Relaxed surfaces of Cr3Si10Mn2Li13HF10 (P4mm)

Miller indices refer to the conventional cell with roughly a = 3.0 Å, c = 44.1 Å. A slab's termination, or an adsorbate's site, needn't be the most stable one. Unless it was free, the lattice is the bulk crystal's, which may come from another functional.

A (001) slab (3 Cr, 10 F, 1 H, 13 Li, 2 Mn and 10 Si atoms), relaxed in r2SCAN with the first 29 atoms held:
39
Lattice="2.9649 0 0 0 2.9649 0 0 0 56.4349" pbc="T T F"
Si 0 0 12.536
Cr 1.482 1.482 13.752
Si 0 0 14.973
Si 1.482 1.482 16.323
Cr 0 0 17.542
Si 1.482 1.482 18.76
Si 0 0 20.11
Cr 1.482 1.482 21.332
Si 0 0 22.548
Si 1.482 1.482 23.91
Mn 0 0 25.028
Si 1.482 1.482 26.442
Li 0 0 27.944
H 0 0 29.898
Li 1.482 1.482 29.906
Li 0 0 31.878
F 1.482 1.482 31.874
F 0 0 33.812
Li 1.482 1.482 33.81
Li 0 0 35.746
F 1.482 1.482 35.747
F 0 0 37.682
Li 1.482 1.482 37.681
Li 0 0 39.616
F 1.482 1.482 39.618
F 0 0 41.553
Li 1.482 1.482 41.552
Li 0 0 43.487
F 1.482 1.482 43.489
Li 0 0 7.095
Si 1.482 1.482 8.649
Mn 0 0 10.055
Si 1.482 1.482 11.173
F 0 0 45.426
Li 1.482 1.482 45.423
Li 0 0 47.369
F 1.482 1.482 47.355
F 0 0 49.312
Li 1.482 1.482 49.25

A (110) slab (15 Cr, 50 F, 5 H, 65 Li, 10 Mn and 50 Si atoms), relaxed in r2SCAN:
195
Lattice="4.193 0 0 0 44.1082 0 0 0 22.666" pbc="T T F"
Li 0 10.237 6.912
Li 0 33.817 6.949
Si 2.096 1.238 6.98
Si 0 2.549 6.967
Si 0 5.022 7.036
Si 2.096 8.636 7.046
Si 0 39.064 7.037
Si 0 41.541 6.967
Si 2.096 42.853 6.98
Cr 2.096 3.803 7.123
Si 2.096 6.312 7.085
Si 2.096 35.431 7.066
Si 2.096 37.767 7.084
Cr 2.096 40.287 7.119
Cr 0 44.1 7.086
H 0 12.228 7.201
Mn 0 7.521 7.338
Li 2.096 12.405 7.302
F 2.096 29.871 7.347
Li 2.096 31.744 7.348
F 0 31.853 7.283
Mn 0 36.573 7.339
Li 0 14.315 7.407
F 2.096 14.287 7.352
F 0 16.224 7.374
Li 2.096 16.231 7.429
Li 0 18.172 7.432
F 2.096 18.168 7.376
F 0 20.12 7.371
Li 2.096 20.123 7.429
Li 0 22.078 7.427
F 2.096 22.077 7.368
F 0 24.034 7.369
Li 2.096 24.033 7.427
Li 0 25.986 7.427
F 2.096 25.988 7.371
F 0 27.938 7.368
Li 2.096 27.929 7.422
Li 0 29.875 7.4
Si 0 1.213 9.139
Si 0 42.878 9.139
Si 2.096 2.517 9.152
Cr 0 3.734 9.185
Si 2.096 4.954 9.197
Si 0 6.27 9.229
Li 2.096 10.232 9.213
Li 2.096 33.864 9.241
Si 0 37.823 9.23
Si 2.096 39.139 9.194
Cr 0 40.359 9.184
Si 2.096 41.574 9.151
Cr 2.096 44.1 9.165
Mn 2.096 7.375 9.292
Si 0 8.769 9.328
Li 0 12.162 9.269
H 2.096 12.202 9.252
F 0 14.206 9.333
Li 2.096 14.22 9.35
F 0 29.935 9.341
Li 2.096 29.92 9.348
Li 0 31.923 9.282
F 2.096 31.894 9.279
Si 0 35.322 9.333
Mn 2.096 36.719 9.291
Li 0 16.19 9.36
F 2.096 16.188 9.37
F 0 18.154 9.371
Li 2.096 18.158 9.358
Li 0 20.119 9.354
F 2.096 20.117 9.367
F 0 22.077 9.364
Li 2.096 22.078 9.352
Li 0 24.036 9.352
F 2.096 24.037 9.365
F 0 25.999 9.367
Li 2.096 25.996 9.354
Li 0 27.961 9.35
F 2.096 27.962 9.366
Si 2.096 1.208 11.333
Si 0 2.493 11.333
Cr 2.096 3.715 11.333
Si 0 4.925 11.333
Si 2.096 6.252 11.333
Mn 0 7.364 11.333
Si 2.096 8.776 11.333
Li 0 10.298 11.333
H 0 12.21 11.333
Li 2.096 12.17 11.333
Li 0 14.188 11.333
F 2.096 14.188 11.333
F 0 16.168 11.333
Li 2.096 16.176 11.333
F 2.096 18.148 11.333
Li 0 18.151 11.333
F 0 20.115 11.333
Li 2.096 20.117 11.333
Li 0 22.078 11.333
F 2.096 22.077 11.333
F 0 24.039 11.333
Li 2.096 24.038 11.333
Li 0 26.001 11.333
F 2.096 26.003 11.333
F 0 27.976 11.333
Li 2.096 27.967 11.333
Li 0 29.943 11.333
F 2.096 29.95 11.333
F 0 31.88 11.333
Li 2.096 31.917 11.333
Li 0 33.799 11.333
Si 2.096 35.323 11.333
Mn 0 36.735 11.333
Si 2.096 37.845 11.333
Si 0 39.169 11.333
Cr 2.096 40.378 11.333
Si 0 41.599 11.333
Si 2.096 42.883 11.333
Cr 0 44.1 11.333
Si 0 8.769 13.337
F 0 14.206 13.333
Li 2.096 14.22 13.316
Li 0 16.19 13.306
F 2.096 16.188 13.296
F 0 18.154 13.295
Li 2.096 18.158 13.308
Li 0 20.119 13.312
F 2.096 20.117 13.299
F 0 22.077 13.302
Li 2.096 22.078 13.314
Li 0 24.036 13.314
F 2.096 24.037 13.301
F 0 25.999 13.299
Li 2.096 25.996 13.312
Li 0 27.961 13.315
F 2.096 27.962 13.3
F 0 29.935 13.325
Li 2.096 29.92 13.318
Si 0 35.322 13.333
Si 0 6.27 13.437
Mn 2.096 7.375 13.374
Li 0 12.162 13.397
H 2.096 12.202 13.414
Li 0 31.923 13.384
F 2.096 31.894 13.387
Li 2.096 33.864 13.425
Mn 2.096 36.719 13.375
Si 0 37.823 13.436
Si 0 1.213 13.527
Si 2.096 2.517 13.514
Cr 0 3.734 13.481
Si 2.096 4.954 13.469
Li 2.096 10.232 13.453
Si 2.096 39.139 13.472
Cr 0 40.359 13.482
Si 2.096 41.574 13.515
Si 0 42.878 13.527
Cr 2.096 44.1 13.501
Li 2.096 16.231 15.237
Li 0 18.172 15.234
Li 2.096 20.123 15.237
Li 0 22.078 15.239
Li 2.096 24.033 15.239
Li 0 25.986 15.239
Li 2.096 27.929 15.244
Mn 0 7.521 15.328
Li 0 14.315 15.259
F 2.096 14.287 15.314
F 0 16.224 15.292
F 2.096 18.168 15.29
F 0 20.12 15.295
F 2.096 22.077 15.298
F 0 24.034 15.297
F 2.096 25.988 15.295
F 0 27.938 15.298
Li 0 29.875 15.266
F 2.096 29.871 15.319
Li 2.096 31.744 15.318
Mn 0 36.573 15.327
Li 2.096 12.405 15.364
F 0 31.853 15.383
Cr 2.096 3.803 15.543
H 0 12.228 15.465
Cr 2.096 40.287 15.547
Si 0 5.022 15.63
Si 2.096 6.312 15.581
Si 2.096 8.636 15.62
Si 2.096 35.431 15.6
Si 2.096 37.767 15.582
Si 0 39.064 15.629
Cr 0 44.1 15.58
Si 2.096 1.238 15.686
Si 0 2.549 15.699
Li 0 33.817 15.717
Si 0 41.541 15.699
Si 2.096 42.853 15.685
Li 0 10.237 15.754

A (001) slab (3 Cr, 10 F, 1 H, 13 Li, 2 Mn and 10 Si atoms), relaxed in r2SCAN with the first 29 atoms held:
39
Lattice="2.9649 0 0 0 2.9649 0 0 0 56.4337" pbc="T T F"
Li 0 0 12.987
F 1.482 1.482 12.989
F 0 0 14.924
Li 1.482 1.482 14.923
Li 0 0 16.858
F 1.482 1.482 16.86
F 0 0 18.795
Li 1.482 1.482 18.793
Li 0 0 20.729
F 1.482 1.482 20.73
F 0 0 22.666
Li 1.482 1.482 22.664
Li 0 0 24.598
F 1.482 1.482 24.602
F 0 0 26.533
Li 1.482 1.482 26.537
Li 0 0 28.49
Si 1.482 1.482 29.992
Mn 0 0 31.406
Si 1.482 1.482 32.523
Si 0 0 33.886
Cr 1.482 1.482 35.102
Si 0 0 36.323
Si 1.482 1.482 37.673
Cr 0 0 38.892
Si 1.482 1.482 40.11
Si 0 0 41.46
Cr 1.482 1.482 42.682
Si 0 0 43.898
H 0 0 7.115
Li 1.482 1.482 7.195
Li 0 0 9.108
F 1.482 1.482 9.116
F 0 0 11.049
Li 1.482 1.482 11.051
Si 1.482 1.482 45.26
Mn 0 0 46.379
Si 1.482 1.482 47.784
Li 0 0 49.338

A (111) slab (15 Cr, 50 F, 5 H, 65 Li, 10 Mn and 50 Si atoms), relaxed in r2SCAN with the first 74 atoms held:
195
Lattice="4.193 0 0 2.0965 44.158 0 0 0 24.6579" pbc="T T F"
F 2.096 14.114 10.408
Li 4.193 14.118 10.409
Li 2.096 16.047 10.5
F 4.193 16.049 10.5
F 2.096 17.982 10.592
Li 4.193 17.981 10.592
Li 2.096 19.914 10.684
F 4.193 19.915 10.684
F 2.096 21.849 10.776
Li 4.193 21.847 10.776
Li 2.096 23.78 10.868
F 4.193 23.782 10.868
F 2.096 25.715 10.96
Li 4.193 25.713 10.96
Li 2.096 27.647 11.052
F 4.193 27.648 11.052
F 2.096 29.582 11.144
Li 4.193 29.579 11.143
Li 2.096 31.515 11.236
F 4.193 31.511 11.235
Li 4.193 33.466 11.328
Si 2.096 34.966 11.4
Mn 4.193 36.379 11.467
Si 2.096 37.495 11.52
Si 4.193 38.855 11.584
Cr 2.096 40.071 11.642
Si 4.193 41.29 11.7
Si 2.096 42.639 11.764
Cr 4.193 43.856 11.822
Si 4.193 0.915 11.88
Si 2.096 2.264 11.944
Cr 4.193 3.484 12.002
Si 2.096 4.698 12.06
Si 4.193 6.059 12.124
Mn 2.096 7.176 12.178
Si 4.193 8.588 12.245
Li 2.096 10.088 12.316
H 2.096 12.04 12.409
Li 4.193 12.048 12.409
Li 2.096 14.018 12.503
F 4.193 14.014 12.503
F 2.096 15.95 12.595
Li 4.193 15.948 12.594
Li 2.096 17.881 12.686
F 4.193 17.883 12.686
F 2.096 19.816 12.778
Li 4.193 19.814 12.778
Li 2.096 21.748 12.87
F 4.193 21.749 12.87
F 2.096 23.682 12.962
Li 4.193 23.681 12.962
Li 2.096 25.614 13.054
F 4.193 25.615 13.054
F 2.096 27.548 13.146
Li 4.193 27.547 13.146
Li 2.096 29.479 13.238
F 4.193 29.483 13.238
F 2.096 31.412 13.329
Li 4.193 31.415 13.33
Li 2.096 33.366 13.422
Si 4.193 34.866 13.494
Mn 2.096 36.279 13.561
Si 4.193 37.395 13.614
Si 2.096 38.756 13.679
Cr 4.193 39.971 13.736
Si 2.096 41.191 13.794
Si 4.193 42.539 13.858
Cr 2.096 43.757 13.916
Si 2.096 0.816 13.974
Si 4.193 2.164 14.038
Cr 2.096 3.384 14.096
Si 4.193 4.599 14.154
Si 2.096 5.96 14.219
Mn 4.193 7.077 14.272
Li 4.193 34.022 6.678
Si 2.096 35.453 7.069
Si 2.096 37.755 7.263
Si 4.193 39.025 7.308
Mn 4.193 36.554 7.447
Si 4.193 41.5 7.358
Si 2.096 42.823 7.436
Cr 2.096 40.239 7.454
Si 4.193 1.166 7.55
Si 2.096 2.491 7.6
Cr 4.193 44.066 7.602
Cr 4.193 3.743 7.815
Si 2.096 4.97 7.783
Si 4.193 6.264 7.885
Si 4.193 8.592 7.95
Li 2.096 10.201 7.885
Mn 2.096 7.462 8.185
H 2.096 12.165 8.244
Li 4.193 12.346 8.338
F 4.193 14.215 8.429
Li 2.096 14.257 8.478
F 2.096 16.149 8.507
Li 4.193 16.168 8.558
Li 2.096 18.091 8.649
F 4.193 18.078 8.597
F 2.096 20.01 8.689
Li 4.193 20.017 8.741
Li 2.096 21.945 8.833
F 4.193 21.942 8.78
F 2.096 23.874 8.872
Li 4.193 23.874 8.925
Li 2.096 25.802 9.016
F 4.193 25.804 8.965
F 2.096 27.734 9.058
Li 4.193 27.725 9.106
Li 2.096 33.512 9.054
Li 2.096 29.651 9.194
F 4.193 29.654 9.154
Li 4.193 31.531 9.285
F 2.096 31.587 9.28
Si 4.193 35.11 9.338
Mn 2.096 36.512 9.411
Si 4.193 37.623 9.428
Si 2.096 38.956 9.46
Cr 4.193 40.188 9.513
Si 2.096 41.411 9.536
Si 4.193 42.735 9.587
Si 2.096 1.039 9.701
Cr 2.096 43.966 9.67
Si 4.193 2.364 9.776
Cr 2.096 3.586 9.866
Si 4.193 4.815 9.934
Si 2.096 6.144 10.026
Mn 4.193 7.246 10.135
Si 2.096 8.646 10.223
Li 4.193 10.128 10.186
Li 2.096 12.073 10.317
H 4.193 12.103 10.303
Si 2.096 8.459 14.29
Li 4.193 9.921 14.443
Li 2.096 11.853 14.472
H 4.193 11.887 14.487
F 2.096 13.879 14.507
Li 4.193 13.905 14.501
F 4.193 15.842 14.57
Li 2.096 15.851 14.584
F 2.096 17.78 14.66
Li 4.193 17.788 14.673
Li 2.096 19.718 14.765
F 4.193 19.713 14.752
F 2.096 21.643 14.844
Li 4.193 21.646 14.855
Li 2.096 23.572 14.945
F 4.193 23.571 14.933
F 2.096 25.5 15.022
Li 4.193 25.496 15.032
Li 2.096 27.425 15.126
F 4.193 27.431 15.111
F 2.096 29.375 15.212
Li 4.193 29.356 15.238
Li 2.096 31.291 15.507
F 4.193 31.418 15.465
Mn 4.193 36.13 15.497
Li 4.193 33.385 15.651
Si 2.096 34.967 15.693
Si 2.096 37.315 15.765
Si 4.193 38.615 15.834
Cr 2.096 39.841 15.789
Si 4.193 41.094 15.98
Si 2.096 42.403 16.024
Cr 4.193 43.659 15.976
Si 4.193 0.747 16.144
Si 2.096 2.055 16.224
Cr 4.193 3.321 16.151
Mn 2.096 7.059 16.202
Si 2.096 4.538 16.317
Si 4.193 5.834 16.364
Li 2.096 13.881 16.445
H 2.096 11.788 16.546
Li 4.193 11.979 16.456
F 4.193 13.848 16.495
Li 4.193 15.786 16.521
Si 4.193 8.163 16.551
F 2.096 15.769 16.57
Li 2.096 17.705 16.608
F 4.193 17.692 16.661
Li 4.193 19.627 16.7
Li 2.096 9.775 16.75
F 2.096 19.618 16.754
Li 2.096 21.549 16.791
F 4.193 21.543 16.846
F 2.096 23.465 16.936
Li 4.193 23.468 16.88
Li 2.096 25.382 16.968
F 4.193 25.381 17.023
F 2.096 27.287 17.112
Li 4.193 27.28 17.059
Li 2.096 29.178 17.182
F 4.193 29.166 17.211
F 2.096 31.027 17.371
Li 4.193 30.995 17.379

A (112) slab (15 Cr, 50 F, 5 H, 65 Li, 10 Mn and 50 Si atoms), relaxed in r2SCAN with the first 73 atoms held:
195
Lattice="4.193 0 0 0 44.307 0 0 0 24.5971" pbc="T T F"
F 0 23.503 10.397
Li 2.096 23.502 10.397
Si 2.096 1.958 10.455
Cr 0 3.174 10.57
Li 0 25.428 10.58
F 2.096 25.43 10.58
Si 2.096 4.385 10.685
Si 0 5.741 10.814
F 0 27.357 10.763
Li 2.096 27.355 10.763
Mn 2.096 6.854 10.92
Li 0 29.281 10.946
F 2.096 29.285 10.946
Si 0 8.261 11.054
F 0 31.207 11.129
Li 2.096 31.21 11.129
Li 2.096 9.757 11.196
Li 0 33.155 11.314
Li 0 11.71 11.382
H 2.096 11.702 11.381
Si 2.096 34.65 11.456
F 0 13.669 11.568
Li 2.096 13.674 11.568
Mn 0 36.058 11.59
Si 2.096 37.17 11.696
Li 0 15.596 11.751
F 2.096 15.599 11.751
Si 0 38.526 11.825
F 0 17.525 11.934
Li 2.096 17.524 11.934
Cr 2.096 39.737 11.94
Li 0 19.45 12.117
F 2.096 19.452 12.117
Si 0 40.953 12.055
Si 2.096 42.297 12.183
F 0 21.378 12.301
Li 2.096 21.377 12.3
Cr 0 43.51 12.299
Si 2.096 0.416 12.414
Si 0 1.76 12.542
Li 0 23.303 12.484
F 2.096 23.305 12.484
Cr 2.096 2.976 12.657
F 0 25.232 12.667
Li 2.096 25.23 12.667
Si 0 4.187 12.772
Li 0 27.157 12.85
Si 2.096 5.543 12.901
F 2.096 27.158 12.85
Mn 0 6.656 13.007
F 0 29.086 13.033
Li 2.096 29.082 13.033
Si 2.096 8.063 13.141
Li 0 31.012 13.216
F 2.096 31.008 13.216
Li 0 9.558 13.283
Li 2.096 32.957 13.401
H 0 11.504 13.468
Li 2.096 11.512 13.469
Si 0 34.451 13.543
Li 0 13.475 13.655
F 2.096 13.471 13.655
Mn 2.096 35.86 13.677
F 0 15.4 13.838
Li 2.096 15.398 13.838
Si 0 36.972 13.783
Si 2.096 38.328 13.912
Li 0 17.325 14.021
F 2.096 17.327 14.021
Cr 0 39.539 14.027
Si 2.096 40.754 14.143
F 0 19.253 14.205
Li 2.096 19.252 14.204
Li 0 33.931 6.694
Si 2.096 35.342 7.153
H 2.096 12.305 7.256
Li 0 12.369 7.269
Si 2.096 37.633 7.456
F 0 14.173 7.62
Li 2.096 14.171 7.638
Mn 0 36.423 7.583
Si 0 38.9 7.562
Si 0 41.371 7.734
F 2.096 16.041 7.804
Cr 2.096 40.106 7.766
Li 0 16.052 7.853
Si 2.096 42.692 7.876
F 0 17.935 7.979
Li 2.096 17.939 8.033
Si 2.096 0.879 8.143
F 2.096 19.836 8.147
Cr 0 43.925 8.107
Si 0 2.187 8.243
Li 0 19.839 8.199
F 0 21.744 8.289
Li 2.096 21.746 8.347
F 2.096 23.669 8.425
Cr 2.096 3.414 8.523
Si 0 4.637 8.538
Li 0 23.671 8.475
F 0 25.605 8.59
Li 2.096 25.601 8.645
Si 2.096 5.922 8.669
Si 2.096 8.256 8.842
Li 0 27.521 8.823
F 2.096 27.533 8.775
Li 0 9.831 8.927
Mn 0 7.1 8.995
F 0 29.448 8.961
Li 2.096 29.443 9.002
Li 2.096 33.307 9.045
H 0 11.767 9.204
Li 2.096 11.931 9.176
Li 0 31.316 9.182
F 2.096 31.374 9.179
Si 0 34.892 9.404
Mn 2.096 36.288 9.542
F 2.096 13.849 9.582
Li 0 13.898 9.569
Si 0 37.398 9.613
Si 2.096 38.727 9.707
F 0 15.803 9.796
Li 2.096 15.816 9.777
Cr 0 39.955 9.819
Si 2.096 41.175 9.901
Li 0 17.74 9.963
F 2.096 17.728 9.974
Si 0 42.495 10.022
F 0 19.653 10.147
Li 2.096 19.66 10.136
Cr 2.096 43.718 10.166
Si 0 0.638 10.258
Li 0 21.583 10.288
F 2.096 21.579 10.307
Li 0 21.175 14.314
F 2.096 21.177 14.294
Si 0 42.075 14.339
Cr 2.096 43.302 14.431
F 0 23.102 14.454
Li 2.096 23.099 14.466
Si 0 0.218 14.575
Li 0 25.019 14.639
F 2.096 25.027 14.628
Si 2.096 1.538 14.696
Cr 0 2.758 14.778
Li 2.096 26.942 14.822
F 0 26.952 14.806
Si 2.096 3.986 14.889
Si 0 5.316 14.984
Li 0 28.865 15.024
F 2.096 28.889 14.999
Mn 2.096 6.424 15.054
Si 0 7.823 15.191
F 0 30.919 15.346
Li 0 11.419 15.429
Li 2.096 30.785 15.383
Li 2.096 9.376 15.525
H 2.096 11.357 15.462
F 0 13.31 15.631
Li 2.096 13.337 15.59
Li 0 32.866 15.627
Mn 0 35.615 15.603
Si 2.096 34.445 15.745
Li 0 15.24 15.778
F 2.096 15.228 15.826
Si 2.096 36.784 15.927
F 0 17.152 16.011
Li 2.096 17.161 15.956
Li 0 19.089 16.126
Si 0 38.074 16.057
Cr 2.096 39.299 16.075
F 2.096 19.087 16.177
F 0 21.013 16.313
Li 2.096 21.013 16.253
Li 0 22.921 16.402
Si 0 40.525 16.354
F 2.096 22.921 16.455
Si 2.096 41.833 16.453
Cr 0 43.095 16.49
F 0 24.824 16.623
Li 2.096 24.823 16.568
Si 2.096 0.021 16.722
Li 0 26.712 16.746
Cr 2.096 2.607 16.83
F 2.096 26.72 16.799
Si 0 1.342 16.864
Si 0 3.812 17.035
Mn 0 6.292 17.013
F 0 28.59 16.986
Li 2.096 28.601 16.959
Si 2.096 5.079 17.141
Li 0 30.406 17.24
F 2.096 30.441 17.232
Si 2.096 7.367 17.441
Li 0 8.791 17.864
